Relaxed structures: CaB2O4

In CaB2O4, every Ca atom was replaced by Sr, Cd or Pb. Each began in the structure of CaB2O4, and the atoms and the lattice relaxed within its symmetry.

CaB2O4 (Cccm), relaxed in LDA (Quantum ESPRESSO):
{"group": "Cccm", "cell": {"a": 4.025, "b": 7.972, "c": 8.006}, "sites": [["B", "8l", 0.0003, 0.2571, 0.5], ["Ca", "4a", 0, 0, 0.25], ["O", "8k", 0.25, 0.25, 0.365], ["O", "8l", 0.2421, 0.1146, 0]]}

SrB2O4 (Cccm), relaxed in PBEsol (VASP):
{"group": "Cccm", "cell": {"a": 4.062, "b": 8.554, "c": 8.606}, "sites": [["B", "8l", 0.0001, 0.2551, 0.5], ["O", "8k", 0.25, 0.25, 0.3733], ["O", "8l", 0.2447, 0.1226, 0], ["Sr", "4a", 0, 0, 0.25]]}

CdB2O4 (Cccm), relaxed in PBEsol (VASP):
{"group": "Cccm", "cell": {"a": 4.054, "b": 8.058, "c": 8.068}, "sites": [["B", "8l", 0.0004, 0.258, 0.5], ["Cd", "4a", 0, 0, 0.25], ["O", "8k", 0.25, 0.25, 0.3651], ["O", "8l", 0.2397, 0.1152, 0]]}

PbB2O4 (Cccm), relaxed in PBEsol (VASP):
{"group": "Cccm", "cell": {"a": 4.053, "b": 8.717, "c": 8.766}, "sites": [["B", "8l", 0.0001, 0.2551, 0.5], ["O", "8k", 0.25, 0.25, 0.3755], ["O", "8l", 0.2443, 0.125, 0], ["Pb", "4a", 0, 0, 0.25]]}

PbB2O4 (Cccm), relaxed in LDA (Quantum ESPRESSO):
{"group": "Cccm", "cell": {"a": 4.016, "b": 8.599, "c": 8.654}, "sites": [["B", "8l", 0.0001, 0.2552, 0.5], ["O", "8k", 0.25, 0.25, 0.3748], ["O", "8l", 0.2444, 0.1243, 0], ["Pb", "4a", 0, 0, 0.25]]}

SrB2O4 (Cccm), held on the lattice of CaB2O4, relaxed in r2SCAN (VASP):
{"group": "Cccm", "cell": {"a": 4.055, "b": 8.149, "c": 8.185}, "sites": [["B", "8l", 0.0004, 0.2565, 0.5], ["O", "8k", 0.25, 0.25, 0.3686], ["O", "8l", 0.2477, 0.1179, 0], ["Sr", "4a", 0, 0, 0.25]]}

SrB2O4 (Cccm), held on the lattice of CaB2O4, relaxed in PBEsol (VASP):
{"group": "Cccm", "cell": {"a": 4.058, "b": 8.108, "c": 8.143}, "sites": [["B", "8l", 0.0003, 0.2563, 0.5], ["O", "8k", 0.25, 0.25, 0.3676], ["O", "8l", 0.2471, 0.1169, 0], ["Sr", "4a", 0, 0, 0.25]]}
